Relaxed crystal structures

SrAlGeF (P4/nmm), relaxed in r2SCAN:
{"group": "P4/nmm", "origin": 2, "cell": {"a": 4.107, "c": 9.396}, "sites": [["Sr", "2c", 0.25, 0.25, 0.3519], ["Al", "2a", 0.75, 0.25, 0], ["Ge", "2c", 0.25, 0.25, 0.8327], ["F", "2b", 0.75, 0.25, 0.5]]}

SrAlGeF (P3m1), relaxed in r2SCAN:
{"group": "P3m1", "cell": {"a": 4.237, "c": 5.326}, "sites": [["Sr", "1a", 0, 0, 0], ["Al", "1c", "2/3", "1/3", 0.5141], ["Ge", "1b", "1/3", "2/3", 0.4146], ["F", "1c", "2/3", "1/3", 0.8674]]}
